Relaxed surfaces of W8V4TiHg2 (C2/m)

Miller indices refer to the conventional cell with roughly a = 101.0 Å, b = 3.1 Å, c = 3.1 Å, beta = 90.4°. A slab's termination, or an adsorbate's site, needn't be the most stable one. Unless it was free, the lattice is the bulk crystal's, which may come from another functional.

A (100) slab (4 Hg, 2 Ti, 8 V and 16 W atoms), relaxed in r2SCAN:
30
Lattice="3.1056 0 0 0 3.1067 0 0 0 62.634" pbc="T T F"
Hg 0 2.181 7.228
Hg 1.553 2.181 10.005
Ti 0 0.628 11.979
W 1.553 2.181 13.559
V 0 0.627 15.049
W 1.553 2.18 16.605
W 0 0.626 18.179
V 1.553 2.179 19.71
W 0 0.625 21.239
W 1.553 2.178 22.822
V 0 0.624 24.354
W 1.553 2.176 25.882
W 0 0.622 27.466
V 1.553 2.174 28.996
W 0 0.619 30.526
W 1.553 2.172 32.108
V 0 0.617 33.638
W 1.553 2.169 35.168
W 0 0.615 36.752
V 1.553 2.168 38.28
W 0 0.613 39.812
W 1.553 2.166 41.395
V 0 0.612 42.924
W 1.553 2.165 44.455
W 0 0.611 46.029
V 1.553 2.164 47.585
W 0 0.61 49.075
Ti 1.553 2.163 50.655
Hg 0 0.61 52.629
Hg 1.553 0.61 55.406

A (511) slab (20 Hg, 10 Ti, 40 V and 80 W atoms), relaxed in r2SCAN with the first 72 atoms held:
150
Lattice="4.3928 0 0 0.8732 50.8623 0 0 0 28.2891" pbc="T T F"
V 4.834 40.483 11.608
Hg 0.431 2.607 11.735
V 2.637 21.768 11.701
W 2.64 41.964 11.778
W 0.441 23.288 11.873
Ti 2.633 4.617 11.968
Ti 4.837 43.531 11.956
W 0.438 6.184 12.146
W 2.637 24.86 12.051
V 4.834 26.381 12.223
Hg 2.647 45.541 12.189
V 2.636 7.665 12.316
W 2.637 27.9 12.395
W 0.441 9.211 12.492
W 4.834 29.474 12.573
W 2.638 10.775 12.669
V 2.637 30.992 12.744
Hg 4.814 50.748 12.748
V 0.442 12.296 12.841
W 4.833 32.514 12.916
W 2.638 13.815 13.012
W 2.637 34.086 13.094
W 0.441 15.388 13.19
V 4.833 35.605 13.266
V 2.637 16.909 13.362
W 2.637 37.127 13.437
Hg 1.334 48.016 13.358
W 0.441 18.427 13.534
W 4.833 38.69 13.615
W 2.637 20.001 13.711
V 2.638 40.236 13.791
Hg 2.628 2.36 13.917
V 0.441 21.521 13.884
W 4.837 41.717 13.96
W 2.638 23.041 14.056
Ti 2.642 43.285 14.139
Ti 0.438 4.37 14.151
W 0.441 24.614 14.234
W 2.635 5.937 14.329
V 2.638 26.134 14.406
Hg 4.844 45.295 14.372
V 0.441 7.418 14.498
W 4.835 27.653 14.578
W 2.638 8.964 14.674
W 2.638 29.227 14.756
W 0.442 10.528 14.852
V 4.834 30.745 14.927
Hg 2.618 50.501 14.931
V 2.639 12.05 15.024
W 2.638 32.267 15.099
W 0.442 13.568 15.195
W 4.834 33.84 15.277
W 2.638 15.141 15.373
V 2.637 35.358 15.448
V 0.442 16.662 15.545
Hg 3.531 47.769 15.541
W 4.834 36.88 15.62
W 2.638 18.181 15.716
W 2.638 38.444 15.797
W 0.442 19.755 15.894
V 4.835 39.989 15.973
Hg 0.432 2.113 16.1
V 2.638 21.274 16.066
W 2.641 41.47 16.143
W 0.442 22.794 16.238
Ti 2.635 4.123 16.333
Ti 4.839 43.038 16.321
W 2.638 24.367 16.416
W 0.439 5.691 16.511
V 4.835 25.887 16.588
Hg 2.648 45.048 16.554
V 2.638 7.172 16.681
Hg 0.481 3.56 7.188
Ti 2.642 5.455 7.659
W 0.441 6.975 7.874
Hg 4.375 0.716 8.108
V 2.632 8.323 8.066
W 0.437 9.88 8.173
W 2.635 11.386 8.341
V 0.441 12.873 8.568
W 2.637 14.383 8.681
W 0.441 15.93 8.864
V 2.637 17.428 9.085
W 0.44 18.95 9.209
W 2.637 20.505 9.387
Hg 2.634 2.971 9.469
V 0.44 22.014 9.615
Ti 0.425 4.959 9.748
W 2.637 23.545 9.737
W 0.441 25.101 9.914
W 2.63 6.512 9.991
V 0.437 7.998 10.148
V 2.638 26.622 10.14
Hg 1.947 0.065 10.343
W 2.635 9.537 10.309
W 4.834 28.152 10.259
W 2.637 29.712 10.439
W 0.44 11.078 10.495
V 2.637 12.592 10.659
V 4.833 31.235 10.657
W 0.441 14.106 10.828
W 2.637 32.765 10.782
W 2.637 15.66 11.008
W 4.833 34.326 10.957
Hg 3.39 48.136 11.039
V 0.441 17.178 11.176
V 2.637 35.84 11.178
W 2.637 18.693 11.349
W 4.833 37.384 11.289
W 0.44 20.253 11.528
W 2.636 38.906 11.47
W 0.443 8.748 16.819
W 2.639 27.402 16.761
W 4.835 28.962 16.94
W 2.638 10.27 17.001
V 0.442 11.814 17.111
V 2.638 30.477 17.113
Hg 4.955 50.381 17.25
W 2.638 13.328 17.332
W 4.834 31.995 17.281
W 0.442 14.889 17.507
W 2.638 33.548 17.461
V 2.638 16.42 17.632
V 4.835 35.062 17.63
W 2.639 36.577 17.794
W 0.442 17.942 17.85
Hg 1.132 47.589 17.946
W 2.638 19.502 18.03
W 4.837 38.118 17.98
V 0.441 21.032 18.149
V 2.642 39.657 18.141
W 4.841 41.142 18.298
W 2.638 22.554 18.375
Ti 2.654 42.696 18.541
W 0.442 24.11 18.552
V 2.639 25.64 18.674
Hg 4.838 44.683 18.82
W 4.835 27.149 18.902
W 2.639 28.705 19.08
V 4.835 30.226 19.204
W 2.638 31.724 19.425
W 4.834 33.272 19.608
V 2.638 34.781 19.721
W 4.837 36.269 19.948
W 2.642 37.774 20.116
V 4.84 39.332 20.223
Hg 3.097 46.938 20.181
W 2.638 40.68 20.415
Ti 4.83 42.2 20.63
Hg 2.598 44.094 21.101

A (71-1) slab (20 Hg, 10 Ti, 40 V and 80 W atoms), relaxed in r2SCAN with the first 90 atoms held:
150
Lattice="4.3928 0 0 0.8775 51.0886 0 0 0 29.6515" pbc="T T F"
V 4.831 32.271 11.636
W 2.634 16.661 11.721
Hg 4.842 46.834 11.716
W 2.635 30.76 11.859
W 0.438 15.095 11.952
Ti 2.64 44.831 12.006
W 4.832 29.193 12.091
V 2.634 13.583 12.176
W 4.835 43.271 12.235
Hg 3.53 49.525 12.211
V 2.635 27.68 12.314
W 0.438 12.068 12.4
W 4.831 26.167 12.537
V 2.637 41.796 12.451
W 2.634 10.511 12.629
W 4.832 40.256 12.677
W 2.635 24.601 12.768
V 0.436 8.972 12.855
W 2.635 38.7 12.906
V 0.438 23.088 12.992
Hg 3.936 1.242 13.095
W 2.63 7.497 13.071
V 4.832 37.185 13.13
W 2.634 21.575 13.215
Ti 0.433 5.936 13.3
W 0.438 20.008 13.446
W 2.636 35.673 13.354
Hg 2.624 3.934 13.59
W 4.832 34.107 13.585
V 2.635 18.496 13.67
V 2.636 32.592 13.809
W 0.438 16.982 13.894
Hg 2.647 47.155 13.888
W 4.832 31.081 14.032
W 2.635 15.416 14.125
Ti 4.837 45.152 14.178
V 0.439 13.904 14.349
W 2.636 29.514 14.264
W 2.64 43.591 14.408
Hg 1.334 49.846 14.384
V 4.832 28.001 14.487
W 2.635 12.389 14.572
V 4.834 42.117 14.623
W 2.636 26.488 14.71
W 0.438 10.832 14.802
W 2.636 40.577 14.85
W 0.439 24.922 14.941
V 2.633 9.293 15.028
W 4.832 39.02 15.079
W 0.435 7.818 15.244
V 2.635 23.408 15.165
Hg 1.741 1.563 15.267
V 2.636 37.506 15.303
W 0.439 21.896 15.388
Ti 2.63 6.257 15.473
W 4.833 35.994 15.527
W 2.635 20.329 15.619
Hg 0.428 4.254 15.763
V 0.439 18.817 15.843
W 2.636 34.428 15.758
V 4.833 32.913 15.982
W 2.635 17.303 16.067
Hg 4.844 47.476 16.061
W 2.637 31.402 16.205
W 0.439 15.737 16.298
W 4.833 29.835 16.437
Ti 2.642 45.473 16.351
V 2.636 14.225 16.521
W 4.837 43.912 16.581
Hg 3.531 50.167 16.557
W 0.439 12.71 16.745
V 2.636 28.322 16.66
V 2.638 42.437 16.796
W 4.833 26.809 16.883
W 2.635 11.153 16.975
W 4.833 40.898 17.022
W 2.636 25.243 17.114
V 0.438 9.614 17.201
V 0.44 23.729 17.337
W 2.637 39.341 17.252
Hg 3.938 1.884 17.44
W 2.632 8.139 17.416
V 4.833 37.826 17.476
Ti 0.435 6.578 17.646
W 2.636 22.217 17.561
W 2.637 36.315 17.699
W 0.439 20.65 17.792
Hg 2.625 4.575 17.936
W 4.833 34.749 17.931
V 2.636 19.138 18.016
Hg 4.9 45.62 7.139
Hg 4.347 48.494 7.575
Ti 2.665 43.809 7.687
W 4.842 42.327 7.974
V 2.628 40.987 8.223
W 4.826 39.439 8.381
W 2.633 37.944 8.6
V 4.832 36.466 8.876
W 2.635 34.965 9.041
W 4.832 33.426 9.277
Hg 2.664 46.283 9.409
V 2.635 31.938 9.553
W 4.831 30.422 9.733
Ti 4.831 44.404 9.801
Hg 1.905 49.174 9.779
W 2.635 28.874 9.963
W 2.638 42.87 10.083
V 4.831 27.37 10.24
V 4.831 41.389 10.294
W 2.635 25.841 10.413
W 2.633 39.859 10.506
W 0.438 24.289 10.642
W 4.83 38.325 10.742
V 2.635 22.774 10.919
V 2.635 36.818 10.957
W 0.438 21.247 11.089
W 4.832 35.314 11.178
W 2.634 19.693 11.32
W 2.636 33.77 11.411
V 0.437 18.179 11.586
V 2.637 33.23 18.066
W 0.439 17.639 18.241
W 4.833 31.716 18.332
W 2.636 16.095 18.473
W 2.637 30.162 18.563
V 0.44 14.591 18.694
V 4.833 28.635 18.732
W 2.637 13.084 18.909
W 2.636 27.12 19.009
W 0.442 11.55 19.145
W 0.44 25.569 19.239
V 2.637 10.021 19.358
V 2.636 24.04 19.412
W 0.436 8.54 19.569
W 0.44 22.535 19.689
Hg 1.17 2.235 19.873
Ti 2.636 7.006 19.85
W 2.637 20.988 19.918
V 0.44 19.471 20.099
Hg 0.411 5.127 20.243
W 2.636 17.983 20.374
W 0.439 16.444 20.611
V 2.635 14.943 20.775
W 0.442 13.465 21.052
W 2.641 11.971 21.27
V 0.447 10.422 21.428
W 2.625 9.082 21.677
Ti 0.409 7.601 21.964
Hg 3.121 2.916 22.076
Hg 2.567 5.789 22.513

A (711) slab (20 Hg, 10 Ti, 40 V and 80 W atoms), relaxed in r2SCAN with the first 92 atoms held:
150
Lattice="4.3928 0 0 -1.3239 51.1557 0 0 0 30.0453" pbc="T T F"
Hg 2.628 1.762 11.71
V 2.637 16.322 11.776
V 2.637 30.419 11.76
Ti 0.438 3.76 12.029
W 0.441 17.832 12.012
W 0.441 31.931 11.996
W 2.637 33.495 12.241
W 2.635 5.319 12.273
W 2.637 19.396 12.257
V 0.441 6.791 12.506
V 0.441 20.907 12.494
V 0.44 35.005 12.477
Hg 0.421 50.156 12.606
W 2.638 8.328 12.748
W 2.638 22.419 12.73
W 2.637 36.518 12.714
W 0.442 9.883 12.992
W 0.441 23.982 12.975
W 0.441 38.072 12.957
Hg 1.334 47.4 13.099
V 2.639 11.396 13.228
V 2.638 25.494 13.212
V 2.638 39.609 13.199
W 0.442 27.004 13.449
W 0.444 41.082 13.432
W 0.442 12.906 13.464
W 2.638 14.47 13.709
W 2.638 28.569 13.694
Ti 2.642 42.64 13.677
Hg 0.432 1.423 13.88
V 0.442 15.982 13.946
V 0.442 30.079 13.93
Hg 0.451 44.639 13.995
Ti 2.635 3.421 14.199
W 2.638 17.492 14.182
W 2.638 31.592 14.166
W 0.439 4.979 14.443
W 0.442 19.057 14.427
W 0.441 33.155 14.411
V 2.637 34.665 14.647
V 2.638 6.452 14.676
V 2.638 20.567 14.664
Hg 2.618 49.816 14.776
W 0.443 7.989 14.918
W 0.442 22.079 14.9
W 0.441 36.178 14.884
W 2.638 23.643 15.145
W 2.638 37.733 15.127
W 2.639 9.543 15.162
Hg -0.862 47.061 15.269
V 0.443 11.056 15.398
V 0.442 25.154 15.382
V 0.443 39.27 15.369
W 2.639 12.566 15.634
W 2.639 26.665 15.619
W 2.641 40.742 15.602
Ti 0.446 42.301 15.847
W 0.443 14.13 15.879
W 0.443 28.23 15.863
Hg 2.63 1.083 16.05
V 2.639 15.643 16.116
V 2.639 29.739 16.1
Hg 2.648 44.299 16.165
W 0.442 31.252 16.336
Ti 0.439 3.081 16.368
W 0.442 17.152 16.352
W 2.636 4.64 16.613
W 2.639 18.717 16.597
W 2.639 32.816 16.581
V 0.442 6.112 16.846
V 0.443 20.228 16.833
V 0.442 34.326 16.817
Hg 0.422 49.477 16.946
W 2.64 7.649 17.088
W 2.639 21.739 17.07
W 2.638 35.839 17.054
W 0.444 9.204 17.332
W 0.443 23.303 17.315
W 0.442 37.393 17.297
Hg 1.336 46.721 17.439
V 2.64 38.93 17.539
V 2.64 10.717 17.568
V 2.639 24.814 17.552
W 0.443 12.227 17.804
W 0.443 26.325 17.789
W 0.446 40.402 17.772
W 2.64 13.79 18.049
W 2.64 27.89 18.033
Ti 2.643 41.961 18.017
V 0.443 15.303 18.286
V 0.443 29.4 18.269
Hg 0.452 43.959 18.335
Hg 2.695 2.919 7.197
Ti 0.461 4.788 7.75
Hg 2.262 0.016 7.906
W 2.646 6.293 8.036
V 0.438 7.63 8.286
W 2.634 9.179 8.46
W 0.44 10.675 8.692
V 2.639 12.149 8.982
W 0.442 13.649 9.157
Hg 0.456 2.268 9.441
W 2.638 15.186 9.407
V 0.441 16.672 9.696
Ti 2.635 4.195 9.827
W 2.637 18.187 9.889
W 0.443 5.737 10.132
W 0.441 19.733 10.132
Hg 2.917 50.506 10.223
V 2.637 7.215 10.354
V 2.637 21.234 10.424
W 0.44 8.744 10.58
W 0.441 22.764 10.609
W 2.638 10.275 10.831
W 2.638 24.312 10.853
V 0.442 11.78 11.059
V 0.442 25.827 11.141
W 2.638 13.283 11.292
W 2.638 27.353 11.321
W 0.442 14.825 11.537
W 0.441 28.899 11.562
W 2.639 16.822 18.483
W 2.639 30.897 18.508
W 0.442 18.369 18.724
W 0.442 32.439 18.754
V 2.639 19.894 18.905
V 2.639 33.941 18.986
W 0.443 21.409 19.192
W 0.443 35.446 19.215
W 2.639 22.958 19.437
W 2.64 36.977 19.465
V 0.443 24.487 19.622
V 0.444 38.506 19.691
Hg -1.161 46.371 19.822
W 2.64 25.989 19.913
W 2.638 39.984 19.913
W 0.444 27.534 20.157
Ti 0.445 41.527 20.219
V 2.64 29.049 20.35
W 0.442 30.535 20.639
Hg 2.624 43.453 20.604
W 2.639 32.072 20.888
V 0.442 33.572 21.063
W 2.64 35.047 21.354
W 0.446 36.542 21.585
V 2.642 38.091 21.759
W 0.435 39.429 22.01
Hg 0.818 45.705 22.139
Ti 2.62 40.934 22.295
Hg 0.385 42.803 22.848

A (11 1 0) slab (16 Hg, 8 Ti, 32 V and 64 W atoms), relaxed in r2SCAN with the first 49 atoms held:
120
Lattice="3.1067 0 0 -0.3156 53.3487 0 0 0 25.9974" pbc="T T F"
V 2.173 2.506 10.698
V 0.619 7.401 10.713
V 2.172 12.295 10.728
V 0.619 17.19 10.743
V 0.301 50.942 10.677
V 2.173 22.084 10.758
V 0.619 26.979 10.774
V 2.174 31.891 10.795
Hg 0.633 37.212 10.954
Hg 2.146 42.67 11.159
W 0.619 0.558 11.679
W 2.172 5.453 11.694
W 0.618 10.349 11.71
W 2.172 15.243 11.725
W 0.62 20.139 11.74
W 1.852 49.032 11.671
W 2.172 25.034 11.755
W 0.619 29.92 11.768
Ti 2.179 34.798 11.777
Ti 0.297 47.041 12.637
W 1.857 51.918 12.646
W 0.619 3.456 12.658
W 2.172 8.351 12.674
W 0.619 13.247 12.689
W 2.173 18.141 12.704
W 0.619 23.037 12.72
W 2.172 27.932 12.735
W 0.624 32.806 12.743
Hg 0.33 39.169 13.254
Hg 1.842 44.626 13.46
V 2.173 1.511 13.64
V 0.301 49.947 13.619
V 0.619 6.406 13.655
V 2.172 11.3 13.67
V 0.619 16.195 13.686
V 2.173 21.089 13.7
V 0.619 25.984 13.716
V 2.174 30.897 13.737
Hg 0.633 36.218 13.896
Hg 2.146 41.676 14.102
W 2.172 4.459 14.636
W 1.852 48.038 14.613
W 0.304 52.912 14.621
W 0.618 9.354 14.652
W 2.172 14.249 14.667
W 0.62 19.145 14.682
W 2.172 24.039 14.697
W 0.619 28.926 14.71
Ti 2.179 33.804 14.719
Hg 1.849 47.474 7.28
Hg 1.526 40.759 7.429
Hg 0.653 37.896 7.692
V 2.174 3.409 7.946
V 0.618 8.306 7.964
V 2.172 13.201 7.978
V 0.619 18.097 7.994
V 2.173 22.992 8.007
V 0.619 27.883 8.018
V 2.18 32.746 8.041
V 0.304 51.844 7.952
Hg 1.743 43.702 8.088
W 0.619 1.584 8.739
W 2.172 6.483 8.75
W 1.855 50.069 8.691
W 0.618 11.38 8.765
W 2.172 16.276 8.781
W 0.619 21.171 8.796
W 2.172 26.057 8.807
W 0.622 30.906 8.806
Ti 2.193 35.713 8.916
W 0.619 4.452 9.683
W 2.172 9.348 9.699
W 0.619 14.244 9.715
W 2.173 19.139 9.73
W 0.619 24.034 9.746
Ti 0.298 48.091 9.694
W 1.858 52.909 9.688
W 2.173 28.916 9.764
W 0.626 33.756 9.765
Hg 0.257 40.097 10.288
Hg 1.854 45.65 10.421
W 0.619 2.48 15.593
W 2.172 7.368 15.608
W 0.619 12.261 15.624
W 2.173 17.153 15.638
W 1.86 50.981 15.583
W 0.619 22.043 15.652
W 2.172 26.931 15.677
W 0.624 31.8 15.702
Ti 0.118 46.052 15.656
Hg 0.892 37.852 16.439
V 0.341 49.096 16.491
V 2.163 0.541 16.599
V 0.62 5.415 16.609
V 2.171 10.303 16.625
V 0.619 15.193 16.64
V 2.177 29.841 16.626
Hg 2.024 43.52 16.618
V 2.173 20.08 16.654
V 0.619 24.964 16.672
Hg 1.405 40.661 16.973
Hg 0.63 35.023 17.159
W 2.177 3.438 17.609
W 0.618 8.313 17.622
W 2.172 13.201 17.636
W 2.067 47.365 17.624
W 0.263 51.943 17.612
W 0.619 18.09 17.65
W 2.172 22.968 17.662
W 0.619 27.826 17.721
Ti 2.18 32.617 17.696
Ti 0.661 45.4 18.287
W 0.629 1.523 18.377
W 2.17 6.391 18.381
W 0.618 11.277 18.396
W 2.173 16.167 18.409
W 0.619 21.052 18.428
W 0.629 30.511 18.415
W 1.794 50.011 18.367
W 2.172 25.9 18.459

A (910) slab (16 Hg, 8 Ti, 32 V and 64 W atoms), relaxed in r2SCAN with the first 46 atoms held:
120
Lattice="3.1067 0 0 -0.3156 52.437 0 0 0 26.5421" pbc="T T F"
V 0.617 7.852 11.181
W 2.172 25.533 11.237
Hg 2.158 2.53 11.321
W 0.624 43.125 11.268
Hg 0.33 49.506 11.422
W 0.618 20.645 11.497
W 2.172 38.258 11.534
W 2.172 15.756 11.756
W 0.619 33.37 11.793
W 0.619 10.868 12.015
W 2.173 28.481 12.052
Hg 2.146 52.057 12.127
Hg 0.633 46.596 12.228
W 2.167 6.001 12.28
W 0.619 23.593 12.312
V 2.174 41.275 12.368
W 2.172 18.705 12.571
V 0.619 36.369 12.622
W 0.619 13.817 12.831
V 2.173 31.48 12.882
W 2.172 8.937 13.092
V 0.619 26.593 13.141
Ti 2.179 44.232 13.186
Ti 0.612 4.066 13.357
V 2.172 21.705 13.401
W 0.619 39.361 13.45
V 0.619 16.818 13.66
W 2.172 34.482 13.712
V 2.173 11.93 13.92
W 0.62 29.594 13.971
V 0.617 7.024 14.174
W 2.172 24.705 14.23
Hg 2.158 1.702 14.314
W 0.624 42.298 14.262
Hg 0.33 48.679 14.415
W 0.618 19.817 14.49
W 2.172 37.431 14.527
W 2.172 14.928 14.749
W 0.619 32.542 14.786
W 0.619 10.04 15.008
W 2.173 27.653 15.046
Hg 2.146 51.229 15.12
Hg 0.633 45.768 15.221
W 2.167 5.173 15.274
W 0.619 22.766 15.305
V 2.174 40.447 15.361
Ti 0.61 5.688 7.585
V 2.172 23.237 7.591
W 0.623 41.026 7.59
V 0.618 18.393 7.879
W 2.172 36.128 7.895
Hg 2.161 3.338 8.113
V 2.172 13.527 8.13
W 0.619 31.263 8.147
W 0.619 43.491 8.232
V 0.617 8.671 8.389
W 2.173 26.45 8.435
W 0.618 21.509 8.503
W 2.174 39.073 8.494
Hg 1.405 49.979 8.512
W 2.172 16.619 8.766
W 0.619 34.248 8.768
Hg 2.023 0.484 8.898
Hg 0.662 47.129 8.872
W 0.618 11.759 9.016
W 2.173 29.394 9.009
W 2.167 6.858 9.291
W 0.619 24.441 9.29
V 2.175 41.962 9.474
W 2.172 19.53 9.554
V 0.619 37.193 9.614
W 0.619 14.653 9.815
V 2.172 32.328 9.874
Ti 2.191 44.922 9.987
W 2.172 9.798 10.059
V 0.619 27.447 10.123
Ti 0.611 4.852 10.361
V 2.172 22.54 10.417
W 0.62 40.126 10.463
V 0.618 17.639 10.686
W 2.172 35.299 10.727
V 2.172 12.761 10.946
W 0.619 30.42 10.981
W 2.172 17.879 15.561
V 0.619 35.537 15.597
W 0.619 13 15.815
V 2.173 30.66 15.856
W 2.171 8.173 16.079
V 0.619 25.758 16.125
Ti 2.18 43.446 16.181
V 2.172 20.851 16.419
W 0.619 38.501 16.483
Ti 0.6 3.377 16.555
V 0.619 15.971 16.668
W 2.172 33.646 16.727
V 2.172 11.105 16.929
W 0.619 28.769 16.989
V 0.616 6.336 17.068
W 2.172 23.857 17.252
W 0.624 41.44 17.252
W 0.619 18.904 17.533
W 2.173 36.539 17.526
Hg 0.768 47.815 17.644
Hg 2.129 1.169 17.67
W 2.172 14.05 17.774
W 0.619 31.68 17.776
W 0.617 9.225 18.048
W 2.173 26.79 18.039
Hg 1.07 50.757 18.03
W 0.619 21.848 18.107
V 2.174 39.627 18.153
W 2.172 4.807 18.31
W 2.172 17.035 18.395
V 0.619 34.771 18.412
Hg 0.63 44.961 18.429
W 0.619 12.17 18.647
V 2.173 29.906 18.663
W 2.168 7.273 18.952
V 0.619 25.061 18.951
Ti 2.181 42.61 18.957
